Relaxed point defects in HgCd16Mg7Zn8O32 (C2/m)

Each is one defect in a periodic cell, named by the atoms that it adds and removes. Nearby atoms may have rearranged, and its site needn't be the most stable one. Unless it was free, the lattice is the bulk crystal's, which may come from another functional.

O in place of one Hg atom (Cd32HgMg14O65Zn16, charge -2), loosely relaxed in r2SCAN:
128
Lattice="-6.3559 6.3735 -9.0026 -6.3559 -6.3735 -9.0026 -12.7401 0 0.0199" pbc="T T T"
Cd -15.895 0.006 -17.961
O -12.517 -0.014 -15.868
Zn -17.458 -1.59 -15.731
Zn -11.109 -1.555 -15.733
Cd -14.236 -1.534 -15.661
O -22.264 -0.118 -15.747
O -18.945 -0.012 -15.664
Cd -20.69 1.576 -15.746
Zn -17.471 1.574 -15.736
O -16.006 -0.005 -15.63
Cd -14.22 1.517 -15.61
O -10.656 1.393 -14.009
O -10.949 -1.582 -13.639
O -17.536 -1.451 -13.568
O -17.567 1.427 -13.569
Cd -19.084 -3.189 -13.483
Cd -15.889 -3.173 -13.495
Cd -12.717 -3.069 -13.509
Mg -22.184 -0.124 -13.522
Mg -19.079 -0.011 -13.498
Mg -15.896 -0.01 -13.466
Cd -19.113 3.151 -13.499
Cd -9.563 3.188 -13.489
O -14.453 -1.55 -13.379
O -20.619 -1.473 -13.408
O -20.636 1.416 -13.426
O -14.574 1.557 -13.359
O -11.894 1.254 -13.213
Cd -11.235 -1.491 -11.371
O -9.431 -0.009 -11.389
Zn -14.306 -4.751 -11.263
Zn -14.33 -1.572 -11.274
Zn -7.978 -1.611 -11.255
O -19.235 -0.013 -11.32
O -15.865 -0.02 -11.32
Zn -14.307 1.538 -11.301
Zn -7.969 1.566 -11.272
Cd -11.149 -4.755 -11.249
Zn -8.008 -4.75 -11.183
O -12.837 -3.184 -11.153
Cd -17.521 -1.607 -11.242
Cd -17.515 1.588 -11.244
Cd -11.201 1.553 -11.172
O -19.238 3.195 -11.154
Zn -8.009 4.738 -11.192
Cd -17.511 4.761 -11.239
Zn -14.332 4.753 -11.226
Cd -11.168 4.767 -11.234
O -19.215 -3.222 -11.139
O -15.802 -3.2 -11.109
O -9.442 -3.174 -11.122
O -12.989 -0.04 -11.098
O -9.467 3.144 -11.139
O -15.816 3.188 -11.1
O -12.878 3.218 -11.094
O -14.308 -4.658 -9.078
O -7.944 -1.735 -9.088
O -7.96 1.712 -9.082
O -14.311 4.633 -9.068
O -7.992 4.607 -9.059
O -7.979 -4.632 -9.03
Mg -15.898 -3.184 -8.999
Mg -12.733 -3.181 -9.016
Mg -9.554 -3.199 -9.002
Mg -6.381 -3.199 -9
O -14.358 -1.775 -9.027
O -11.111 -1.751 -8.971
Cd -15.915 -0.008 -8.991
Cd -12.76 -0.024 -8.969
Cd -9.546 -0.025 -9.026
Cd -6.365 -0.006 -9.004
O -14.363 1.746 -9.021
Mg -15.929 3.167 -8.986
Mg -12.755 3.176 -8.993
Mg -9.541 3.19 -8.979
Mg -6.366 3.187 -8.995
O -17.496 4.601 -8.952
Cd -15.905 6.344 -9.021
Cd -6.379 6.348 -9.016
Cd -12.733 6.372 -8.99
O -11.15 -4.652 -8.92
O -17.477 -4.617 -8.942
O -17.528 -1.733 -8.918
O -17.538 1.709 -8.915
O -11.11 1.751 -8.907
O -11.144 4.645 -8.906
Zn -17.532 -4.79 -6.896
O -16.011 -3.171 -6.89
O -9.645 -3.21 -6.884
O -6.248 -3.191 -6.86
O -16.043 3.135 -6.869
O -9.641 3.207 -6.873
O -6.251 3.184 -6.859
O -12.607 -3.181 -6.837
Zn -11.086 -1.644 -6.823
Cd -7.954 -1.617 -6.76
Zn -4.777 -1.63 -6.756
O -12.541 -0.02 -6.794
Zn -11.078 1.613 -6.784
O -12.603 3.14 -6.826
Cd -14.285 4.718 -6.753
Cd -14.335 -1.617 -6.735
O -9.639 -0.002 -6.661
O -6.241 -0.012 -6.66
Cd -14.346 1.572 -6.736
Cd -7.94 1.609 -6.744
Zn -4.785 1.606 -6.74
O -16.038 -0.025 -6.607
O -11.016 -1.543 -4.606
O -4.821 -1.479 -4.562
O -4.82 1.423 -4.564
O -10.993 1.553 -4.599
Cd -9.598 -3.19 -4.497
Cd -6.483 -3.16 -4.473
Hg -12.746 -0.006 -4.481
Mg -9.492 0.007 -4.503
Mg -6.378 0.018 -4.495
Mg -3.257 -0.015 -4.487
Cd -3.196 3.156 -4.502
O -14.481 -1.561 -4.359
O -7.947 -1.412 -4.43
O -14.478 1.534 -4.369
O -7.92 1.455 -4.424
O -9.461 -0.005 -2.363
O -6.508 0.007 -2.332
O -3.101 -0.015 -2.329
O -12.928 0.006 -2.171
Cd -11.139 1.591 -2.234

O in place of one Hg atom (Cd32HgMg14O65Zn16, charge -1, atomic moments summing to 0.9 μB), loosely relaxed in r2SCAN:
128
Lattice="-6.3559 6.3735 -9.0026 -6.3559 -6.3735 -9.0026 -12.7401 0 0.0199" pbc="T T T"
Cd -15.893 0 -17.967
O -12.496 0.019 -15.85
Cd -20.669 1.577 -15.76
Zn -17.461 -1.589 -15.723
Zn -11.118 -1.555 -15.724
Cd -14.234 -1.527 -15.663
O -22.292 -0.072 -15.727
O -18.952 -0.015 -15.66
Zn -17.468 1.571 -15.736
O -16.003 0 -15.624
Cd -14.236 1.529 -15.637
O -10.719 1.339 -13.973
O -10.946 -1.572 -13.635
O -17.527 -1.447 -13.561
O -17.564 1.435 -13.564
Cd -15.883 -3.164 -13.492
Cd -12.714 -3.066 -13.505
Mg -22.157 -0.159 -13.511
Mg -19.074 -0.014 -13.499
Mg -15.876 -0.005 -13.456
Cd -19.105 3.159 -13.499
Cd -15.948 3.174 -13.492
Cd -9.546 3.187 -13.499
O -20.61 -1.48 -13.416
O -14.438 -1.537 -13.375
O -20.685 1.432 -13.434
O -14.522 1.564 -13.365
O -11.893 1.203 -13.251
O -9.458 0.009 -11.396
Zn -14.312 -4.751 -11.264
Cd -11.15 -4.762 -11.253
Zn -14.315 -1.556 -11.281
Zn -7.968 -1.616 -11.253
Cd -11.217 -1.522 -11.349
O -19.242 -0.007 -11.328
O -15.849 -0.009 -11.312
Zn -14.318 1.539 -11.289
Zn -7.973 1.565 -11.263
Zn -8.007 -4.753 -11.186
Cd -17.512 -1.604 -11.239
Cd -17.513 1.595 -11.241
O -9.495 3.12 -11.167
O -19.253 3.196 -11.157
Zn -8.011 4.742 -11.19
Cd -17.515 4.759 -11.238
Zn -14.344 4.764 -11.228
Cd -11.163 4.775 -11.227
O -19.218 -3.22 -11.144
O -15.796 -3.196 -11.112
O -12.846 -3.179 -11.148
O -9.437 -3.169 -11.125
O -12.949 -0.013 -11.106
Cd -11.211 1.542 -11.133
O -15.812 3.197 -11.107
O -12.855 3.184 -11.121
O -14.312 -4.662 -9.079
O -7.947 -1.734 -9.089
O -7.966 1.714 -9.086
O -14.306 4.632 -9.078
O -7.989 4.604 -9.064
O -17.48 -4.615 -8.957
O -7.97 -4.631 -9.035
Mg -15.895 -3.184 -9.008
Mg -12.73 -3.189 -9.013
Mg -9.553 -3.203 -9.002
Mg -6.382 -3.19 -9.01
O -14.354 -1.776 -9.03
O -11.111 -1.756 -8.959
Cd -15.914 -0.008 -8.981
Cd -12.762 -0.03 -8.957
Cd -9.55 -0.023 -9.019
Cd -6.363 -0.003 -9.004
O -14.355 1.745 -9.037
Mg -15.931 3.163 -8.988
Mg -12.75 3.177 -8.982
Mg -9.545 3.191 -8.972
Mg -6.366 3.182 -8.995
Cd -6.377 6.343 -9.01
Cd -12.726 6.371 -8.994
O -11.144 -4.655 -8.919
O -17.525 -1.734 -8.909
O -17.536 1.71 -8.915
O -11.115 1.753 -8.895
O -17.495 4.608 -8.943
O -11.144 4.644 -8.909
Zn -17.522 -4.787 -6.941
O -16.04 -3.213 -6.86
O -9.648 -3.212 -6.877
O -16.04 3.142 -6.872
O -9.642 3.217 -6.868
O -6.248 3.193 -6.859
O -12.615 -3.181 -6.834
O -6.235 -3.198 -6.845
Zn -11.096 -1.643 -6.816
Cd -7.964 -1.607 -6.761
Zn -4.784 -1.616 -6.764
O -12.554 -0.019 -6.787
Zn -11.081 1.62 -6.776
O -12.612 3.149 -6.825
Cd -14.299 4.725 -6.759
Cd -14.339 -1.621 -6.74
O -9.645 0.001 -6.663
O -6.248 -0.014 -6.655
Cd -14.344 1.572 -6.742
Cd -7.946 1.612 -6.743
Zn -4.79 1.607 -6.739
O -16.031 -0.036 -6.606
O -11.017 -1.552 -4.6
O -4.818 -1.514 -4.561
O -4.822 1.421 -4.569
O -10.988 1.557 -4.604
Cd -6.504 -3.129 -4.483
Hg -12.737 -0.007 -4.484
Mg -9.495 0.011 -4.507
Mg -6.383 0.026 -4.492
Mg -3.258 -0.015 -4.489
Cd -3.194 3.149 -4.509
Cd -12.722 3.18 -4.487
O -14.482 -1.562 -4.364
O -7.958 -1.409 -4.419
O -14.474 1.53 -4.375
O -7.918 1.464 -4.42
O -9.467 -0.007 -2.365
O -6.506 -0.005 -2.333
O -3.102 -0.019 -2.332
O -12.922 0.004 -2.171
Cd -11.137 1.595 -2.247
Cd -9.55 -0.031 -0.028

O in place of one Cd atom (Cd31Hg2Mg14O65Zn16, charge -2), loosely relaxed in r2SCAN:
128
Lattice="-6.3559 6.3735 -9.0026 -6.3559 -6.3735 -9.0026 -12.7401 0 0.0199" pbc="T T T"
O -12.538 -0.014 -15.825
Cd -14.286 -1.559 -15.737
O -22.293 -0.091 -15.717
O -18.93 -0.021 -15.681
O -16.013 -0.013 -15.672
Cd -20.692 1.594 -15.735
Zn -17.469 1.603 -15.723
Cd -14.262 1.641 -15.675
O -10.759 1.39 -13.793
O -17.526 -1.454 -13.564
O -11.016 -1.524 -13.602
O -17.545 1.431 -13.584
Cd -15.88 -3.161 -13.51
Cd -9.547 -3.166 -13.516
Cd -12.715 -3.128 -13.517
Mg -22.16 -0.045 -13.548
Mg -19.081 -0.001 -13.51
Mg -15.989 -0.028 -13.512
Hg -12.677 0.347 -13.477
Cd -19.088 3.16 -13.508
O -20.628 -1.468 -13.424
O -14.413 -1.518 -13.4
O -20.611 1.422 -13.434
O -14.622 1.412 -13.371
O -12.27 3.058 -12.11
O -9.397 -0.047 -11.375
Zn -14.305 -4.75 -11.269
Cd -11.148 -1.595 -11.271
O -19.228 -0.015 -11.329
O -15.841 -0.031 -11.301
Cd -11.017 1.516 -11.294
Zn -20.675 1.601 -11.279
Cd -17.543 1.588 -11.258
Cd -17.495 -4.773 -11.24
Zn -8 -4.763 -11.202
Cd -17.519 -1.608 -11.232
Zn -14.344 -1.604 -11.222
Zn -7.948 -1.613 -11.242
O -12.918 -0.033 -11.179
Zn -14.469 1.548 -11.245
Zn -7.984 4.739 -11.236
O -19.22 -3.214 -11.142
O -15.791 -3.188 -11.125
O -12.839 -3.179 -11.145
O -9.429 -3.175 -11.125
O -19.224 3.199 -11.145
O -15.929 3.187 -11.105
O -9.361 3.164 -11.141
O -13.26 3.165 -10.999
O -14.3 -4.65 -9.077
O -7.979 -4.636 -9.057
O -14.329 -1.755 -9.051
O -7.942 -1.733 -9.068
O -7.956 1.721 -9.077
O -14.332 4.642 -9.055
O -7.98 4.633 -9.066
Cd -6.366 -6.363 -9.005
Mg -19.099 -3.192 -8.989
Mg -15.905 -3.183 -8.994
Mg -12.728 -3.189 -8.993
Mg -9.534 -3.189 -8.989
Cd -15.944 -0.014 -8.954
Cd -12.743 0.008 -9.001
Cd -9.515 -0.024 -8.993
Cd -6.364 -0.012 -8.994
O -14.379 1.732 -9.021
O -11.128 1.753 -8.993
Mg -15.941 3.189 -8.998
Mg -12.742 3.181 -8.971
Mg -9.542 3.195 -9.037
Mg -6.366 3.192 -9.007
O -11.164 4.627 -9.019
O -17.464 -4.637 -8.944
O -11.141 -4.647 -8.932
O -17.511 -1.729 -8.935
O -11.107 -1.745 -8.949
O -17.545 1.724 -8.906
O -17.514 4.629 -8.931
O -6.224 -3.213 -6.971
O -16.012 -3.166 -6.899
O -12.609 -3.178 -6.855
O -9.646 -3.197 -6.876
O -16.045 3.175 -6.862
O -12.588 3.164 -6.853
O -9.674 3.215 -6.903
O -6.261 3.206 -6.864
Zn -17.497 -4.705 -6.767
Zn -11.071 -1.631 -6.785
O -12.52 0.003 -6.815
Zn -11.079 1.615 -6.81
Cd -7.933 1.605 -6.754
Cd -14.289 4.749 -6.764
Zn -17.469 4.783 -6.765
Zn -11.12 4.786 -6.772
Cd -7.868 -1.656 -6.658
Zn -4.834 -1.661 -6.675
Cd -14.334 -1.601 -6.74
O -9.635 0.024 -6.674
O -6.233 0.019 -6.674
Zn -17.507 1.601 -6.738
Cd -14.316 1.607 -6.745
O -15.964 0.054 -6.644
O -4.692 -1.293 -4.667
O -10.999 -1.571 -4.622
O -4.801 1.502 -4.582
O -10.997 1.566 -4.597
Cd -9.414 -3.14 -4.464
Cd -3.356 -3.136 -4.506
Mg -6.351 -0.051 -4.519
Hg -12.735 -0.023 -4.504
Mg -9.503 0.037 -4.528
Mg -3.209 0.042 -4.538
Cd -12.723 3.188 -4.493
O -14.46 -1.59 -4.394
O -8.01 -1.32 -4.426
O -7.922 1.499 -4.43
O -14.449 1.569 -4.379
Cd -4.755 -1.566 -2.355
Zn -7.986 -1.52 -2.356
O -9.454 0.017 -2.356
O -6.486 0.009 -2.356
O -3.063 0.021 -2.355
Cd -4.785 1.6 -2.26
Cd -11.169 -1.592 -2.248
O -12.91 0.003 -2.182
Cd -9.549 -0.011 -0.003
Cd -6.377 -0.012 -0.019
Cd -3.196 0.002 0.003

O in place of one Cd atom (Cd31Hg2Mg14O65Zn16, charge -4), loosely relaxed in r2SCAN:
128
Lattice="-6.3559 6.3735 -9.0026 -6.3559 -6.3735 -9.0026 -12.7401 0 0.0199" pbc="T T T"
O -22.188 -0.366 -15.815
O -12.57 -0.035 -15.847
Zn -17.45 -1.553 -15.747
Cd -14.278 -1.547 -15.716
O -15.998 0.017 -15.652
Cd -20.886 1.563 -15.664
Zn -17.527 1.588 -15.721
O -18.947 0.015 -15.638
O -10.343 1.308 -14.357
O -17.521 -1.463 -13.592
O -11.004 -1.503 -13.573
Hg -12.417 0.507 -13.566
O -17.524 1.45 -13.571
Cd -15.874 -3.162 -13.493
Cd -9.566 -3.179 -13.503
Cd -12.719 -3.094 -13.505
Mg -22.09 -0.11 -13.524
Mg -19.043 0.001 -13.491
Mg -15.944 -0.015 -13.471
Cd -19.144 3.143 -13.502
O -14.401 -1.517 -13.405
O -20.543 1.372 -13.375
O -14.596 1.434 -13.401
O -20.602 -1.516 -13.349
O -11.966 2.575 -12.787
Zn -14.053 1.857 -11.474
Cd -11.362 4.573 -11.456
O -9.431 -0.009 -11.368
Cd -17.529 -1.617 -11.254
Cd -11.174 -1.562 -11.261
Zn -14.341 -1.514 -11.267
O -15.884 -0.09 -11.34
O -19.216 -0.012 -11.31
Zn -20.686 1.613 -11.28
Cd -17.463 1.589 -11.261
Zn -8.038 -4.781 -11.188
Zn -14.307 -4.742 -11.239
Zn -7.966 -1.59 -11.229
O -12.925 0.02 -11.192
Cd -17.512 4.748 -11.248
Zn -8.069 4.729 -11.234
O -19.229 -3.233 -11.141
O -15.797 -3.226 -11.136
O -12.849 -3.156 -11.138
O -9.453 -3.18 -11.118
Cd -11.087 1.597 -11.117
O -19.222 3.196 -11.148
O -15.832 3.19 -11.119
O -9.397 3.187 -11.069
O -13.08 3.393 -10.741
O -7.999 -4.637 -9.062
Mg -6.396 -3.152 -9.055
O -14.322 -1.727 -9.089
O -7.972 -1.722 -9.094
O -7.951 1.722 -9.069
O -17.49 -4.619 -8.966
O -14.327 -4.623 -9.035
Mg -12.76 -3.194 -8.978
Mg -9.564 -3.195 -8.987
Mg -15.897 -3.132 -9.038
O -17.53 -1.698 -8.985
Cd -19.092 0.006 -8.99
Cd -15.909 0.025 -9.017
Cd -12.768 0.024 -9
Cd -9.521 -0.018 -8.977
Mg -19.102 3.187 -8.997
Mg -15.883 3.188 -8.989
Mg -9.541 3.224 -8.984
O -17.531 4.603 -8.969
O -7.972 4.629 -9.048
Cd -15.907 6.352 -9.01
Cd -12.767 6.353 -8.982
Cd -9.588 6.358 -9.007
O -11.167 -4.636 -8.912
O -11.126 -1.735 -8.94
O -17.526 1.735 -8.933
O -14.348 1.736 -8.925
O -11.1 1.745 -8.874
Mg -12.752 3.208 -8.862
O -14.366 4.674 -8.945
O -11.146 4.655 -8.86
O -6.275 -3.149 -7.037
O -16.03 -3.013 -7.004
Zn -17.568 -4.546 -6.938
O -9.666 -3.182 -6.882
O -9.636 3.205 -6.859
O -6.241 3.214 -6.865
O -12.646 -3.189 -6.835
Zn -11.109 -1.655 -6.78
O -12.536 -0.04 -6.792
Zn -11.064 1.586 -6.767
Zn -4.771 1.606 -6.756
O -16.071 3.099 -6.829
O -12.56 3.103 -6.768
Zn -17.439 4.777 -6.79
Cd -7.913 -4.727 -6.671
Cd -14.35 -1.601 -6.736
Zn -4.81 -1.585 -6.673
O -9.634 0.001 -6.652
O -6.254 0.041 -6.688
Cd -14.345 1.563 -6.696
Cd -7.934 1.621 -6.747
Cd -14.199 4.658 -6.702
Cd -7.884 -1.638 -6.643
O -16.019 0.031 -6.633
O -11.021 -1.578 -4.602
O -4.783 -1.221 -4.639
O -10.999 1.543 -4.588
O -4.832 1.534 -4.558
Cd -3.53 -3.171 -4.501
Cd -9.443 -3.149 -4.489
Hg -12.779 -0.07 -4.487
Mg -9.507 0.029 -4.506
Mg -6.393 0.004 -4.497
Mg -3.262 0.021 -4.477
O -14.558 -1.636 -4.374
O -8.018 -1.322 -4.406
O -7.931 1.498 -4.429
Cd -12.71 3.15 -4.448
O -14.478 1.535 -4.346
O -9.484 0.005 -2.352
Zn -7.97 -1.565 -2.311
O -3.13 -0.02 -2.329
O -6.528 0.066 -2.323
O -12.94 0.003 -2.188
Cd -11.148 1.579 -2.24
Cd -4.808 1.578 -2.237
Cd -0.027 -0.011 -0.014

O in place of one Cd atom (Cd31Hg2Mg14O65Zn16, charge -1, atomic moments summing to 0.9 μB), relaxed in r2SCAN:
128
Lattice="-6.3559 6.3735 -9.0026 -6.3559 -6.3735 -9.0026 -12.7401 0 0.0199" pbc="T T T"
O -12.531 -0.014 -15.829
Cd -14.293 -1.575 -15.747
O -22.31 -0.056 -15.7
O -18.937 -0.029 -15.687
O -16.002 -0.009 -15.66
Zn -17.466 1.601 -15.727
Cd -14.254 1.649 -15.668
O -10.789 1.392 -13.728
O -17.531 -1.459 -13.566
O -11.014 -1.534 -13.608
O -17.547 1.432 -13.587
Cd -22.282 -3.171 -13.5
Cd -15.886 -3.165 -13.509
Cd -12.716 -3.141 -13.516
Mg -22.156 -0.051 -13.537
Mg -19.084 -0.005 -13.51
Mg -15.999 -0.029 -13.507
Hg -12.705 0.259 -13.507
Cd -19.086 3.161 -13.508
O -20.629 -1.472 -13.441
O -14.419 -1.528 -13.396
O -20.618 1.428 -13.433
O -14.623 1.416 -13.341
O -12.324 3.112 -12.151
O -9.384 -0.056 -11.371
Cd -11.141 -4.761 -11.265
Zn -14.312 -4.743 -11.263
Cd -11.141 -1.598 -11.27
O -19.223 -0.017 -11.328
O -15.845 -0.044 -11.29
Cd -11.004 1.502 -11.318
Zn -20.665 1.594 -11.27
Cd -17.54 1.587 -11.259
Cd -17.505 -4.766 -11.239
Zn -7.992 -4.757 -11.198
Cd -17.523 -1.615 -11.232
Zn -14.347 -1.609 -11.222
Zn -7.941 -1.619 -11.23
O -12.899 0.024 -11.188
Zn -14.498 1.516 -11.243
O -9.393 3.162 -11.155
Zn -7.973 4.736 -11.235
O -19.225 -3.212 -11.142
O -15.792 -3.193 -11.122
O -12.844 -3.168 -11.147
O -9.422 -3.176 -11.125
O -19.227 3.198 -11.146
O -15.903 3.186 -11.111
O -13.216 3.175 -11.059
O -14.302 -4.649 -9.074
O -14.327 -1.748 -9.055
O -7.94 -1.732 -9.054
O -7.955 1.721 -9.083
O -14.35 1.75 -9.075
O -14.313 4.64 -9.11
O -7.981 4.626 -9.073
Cd -9.538 -6.367 -8.989
Cd -6.365 -6.367 -9.006
O -7.971 -4.634 -9.047
Mg -15.91 -3.184 -8.992
Mg -12.722 -3.189 -8.993
Mg -9.527 -3.188 -8.985
Mg -6.357 -3.189 -8.999
Cd -15.94 -0.016 -8.952
Cd -12.728 0.002 -9.008
Cd -9.52 -0.019 -8.991
Cd -6.363 -0.012 -8.991
O -11.137 1.762 -9.029
Mg -15.943 3.185 -9.009
Mg -9.543 3.189 -9.043
Mg -6.367 3.185 -9.007
O -11.163 4.629 -9.035
O -17.468 -4.637 -8.941
O -11.134 -4.646 -8.933
O -17.507 -1.728 -8.925
O -11.107 -1.746 -8.946
O -17.533 1.719 -8.907
Mg -12.718 3.187 -8.949
O -17.505 4.626 -8.933
O -6.213 -3.217 -6.954
O -16.017 -3.17 -6.884
O -12.607 -3.17 -6.854
O -9.647 -3.2 -6.868
O -16.033 3.178 -6.88
O -12.597 3.167 -6.859
O -9.686 3.213 -6.909
O -6.257 3.204 -6.865
Zn -17.497 -4.709 -6.759
Zn -11.07 -1.626 -6.783
O -12.53 0.022 -6.822
Cd -14.322 1.605 -6.763
Zn -11.074 1.612 -6.813
Cd -7.94 1.602 -6.754
Zn -4.774 1.598 -6.755
Zn -17.474 4.778 -6.769
Cd -14.299 4.76 -6.777
Zn -11.117 4.791 -6.764
Cd -14.318 -4.777 -6.737
Zn -4.834 -1.663 -6.683
Cd -14.327 -1.598 -6.743
O -9.634 0.018 -6.671
O -6.23 0.003 -6.658
Cd -7.867 -1.661 -6.644
O -15.98 0.036 -6.634
O -11.003 -1.571 -4.616
O -4.709 -1.32 -4.628
O -4.8 1.491 -4.583
O -11.002 1.568 -4.6
Cd -3.31 -3.153 -4.52
Cd -9.423 -3.141 -4.465
Hg -12.735 -0.017 -4.506
Mg -9.512 0.04 -4.529
Mg -6.365 -0.045 -4.508
Mg -3.205 0.047 -4.53
Cd -12.729 3.189 -4.496
O -14.466 -1.581 -4.389
O -8.016 -1.324 -4.394
O -7.922 1.494 -4.423
O -14.448 1.568 -4.395
O -6.484 -0.01 -2.35
O -3.051 0.032 -2.353
Zn -8.046 -1.475 -2.335
Cd -4.708 -1.532 -2.338
O -9.473 0.028 -2.349
Cd -11.17 -1.596 -2.247
O -12.908 0.001 -2.182
Cd -9.559 0 0.003
Cd -6.369 0.003 -0.013

O in place of one Cd atom (Cd31Hg2Mg14O65Zn16, charge -3, atomic moments summing to 0.9 μB), loosely relaxed in r2SCAN:
128
Lattice="-6.3559 6.3735 -9.0026 -6.3559 -6.3735 -9.0026 -12.7401 0 0.0199" pbc="T T T"
O -12.564 -0.031 -15.852
Zn -17.464 -1.564 -15.758
O -22.212 -0.215 -15.761
Cd -14.283 -1.546 -15.723
O -18.935 0.004 -15.656
O -16.006 0.016 -15.655
Cd -20.761 1.583 -15.716
Zn -17.496 1.599 -15.719
Cd -14.26 1.64 -15.667
O -10.64 1.311 -14.116
O -11.006 -1.524 -13.591
O -17.519 -1.446 -13.57
Mg -22.139 -0.075 -13.551
O -17.537 1.447 -13.567
Cd -15.878 -3.158 -13.498
Cd -9.556 -3.175 -13.512
Cd -12.718 -3.107 -13.507
Mg -19.07 0.008 -13.498
Mg -15.958 -0.01 -13.479
Hg -12.584 0.401 -13.501
Cd -19.122 3.152 -13.5
O -20.62 -1.484 -13.374
O -14.405 -1.513 -13.392
O -20.608 1.405 -13.417
O -14.595 1.429 -13.356
O -11.977 2.681 -12.741
O -9.439 -0.002 -11.38
Cd -11.311 4.624 -11.428
Zn -14.301 -4.748 -11.256
Cd -11.159 -1.581 -11.27
O -19.231 -0.001 -11.323
O -15.845 -0.037 -11.31
Zn -20.69 1.613 -11.275
Cd -17.497 1.597 -11.256
Zn -14.267 1.731 -11.279
Zn -8.019 -4.774 -11.196
Cd -17.517 -1.596 -11.243
Zn -14.34 -1.559 -11.237
Zn -7.968 -1.588 -11.239
O -12.926 -0.002 -11.175
Zn -8.052 4.729 -11.239
Cd -17.514 4.767 -11.249
O -19.213 -3.215 -11.144
O -15.79 -3.198 -11.131
O -12.835 -3.166 -11.139
O -9.441 -3.181 -11.125
Cd -11.097 1.564 -11.146
O -19.221 3.201 -11.147
O -15.859 3.194 -11.107
O -9.401 3.173 -11.1
O -13.059 3.303 -10.867
O -14.308 -4.636 -9.064
O -7.992 -4.638 -9.062
O -14.325 -1.742 -9.062
O -7.96 -1.72 -9.095
O -7.953 1.726 -9.071
O -7.978 4.627 -9.061
Mg -15.899 -3.155 -9.017
Mg -12.739 -3.192 -8.988
Mg -9.549 -3.194 -8.991
Mg -6.386 -3.165 -9.041
O -17.52 -1.714 -8.962
Cd -15.93 0.006 -8.984
Cd -12.757 0.002 -8.985
Cd -9.516 -0.018 -8.981
Cd -6.357 0.001 -9.002
O -14.363 1.724 -8.99
Mg -15.911 3.194 -8.986
Mg -9.543 3.216 -9.002
Mg -6.363 3.196 -9.009
O -17.513 4.621 -8.95
O -14.349 4.662 -8.984
Cd -15.893 6.354 -9.008
Cd -12.746 6.352 -9.006
Cd -9.577 6.359 -9.009
O -17.473 -4.628 -8.946
O -11.152 -4.639 -8.92
O -11.115 -1.737 -8.943
O -17.536 1.737 -8.924
O -11.113 1.746 -8.902
Mg -12.752 3.206 -8.925
O -11.148 4.647 -8.916
O -6.256 -3.173 -7.016
Zn -17.548 -4.627 -6.89
O -9.651 -3.192 -6.878
O -16.017 -3.107 -6.944
O -9.651 3.218 -6.871
O -6.248 3.216 -6.864
O -12.627 -3.178 -6.841
Zn -11.083 -1.642 -6.775
O -12.535 -0.025 -6.79
Zn -11.075 1.602 -6.784
Zn -4.773 1.618 -6.753
O -16.052 3.14 -6.848
O -12.587 3.131 -6.806
Zn -17.445 4.803 -6.768
Cd -14.352 -1.605 -6.73
Zn -4.829 -1.626 -6.661
O -9.634 0.009 -6.657
O -6.244 0.036 -6.684
Cd -14.332 1.583 -6.726
Cd -7.935 1.619 -6.749
Cd -14.241 4.707 -6.727
Cd -7.875 -1.643 -6.648
O -16 0.04 -6.643
O -11.008 -1.579 -4.603
O -4.742 -1.242 -4.649
O -4.817 1.526 -4.574
O -10.998 1.556 -4.601
Cd -3.443 -3.177 -4.512
Cd -9.417 -3.147 -4.476
Hg -12.758 -0.054 -4.491
Mg -9.502 0.03 -4.508
Mg -6.372 -0.012 -4.508
Mg -3.239 0.027 -4.497
Cd -12.716 3.174 -4.47
O -14.519 -1.624 -4.384
O -8.008 -1.322 -4.409
O -14.465 1.546 -4.364
O -7.926 1.498 -4.428
O -9.467 0.011 -2.352
Zn -7.955 -1.59 -2.326
O -6.509 0.039 -2.339
O -3.106 -0.015 -2.342
Cd -4.8 1.573 -2.251
O -12.929 0.007 -2.19
Cd -11.139 1.591 -2.24
Cd -0.026 -0.007 -0.014
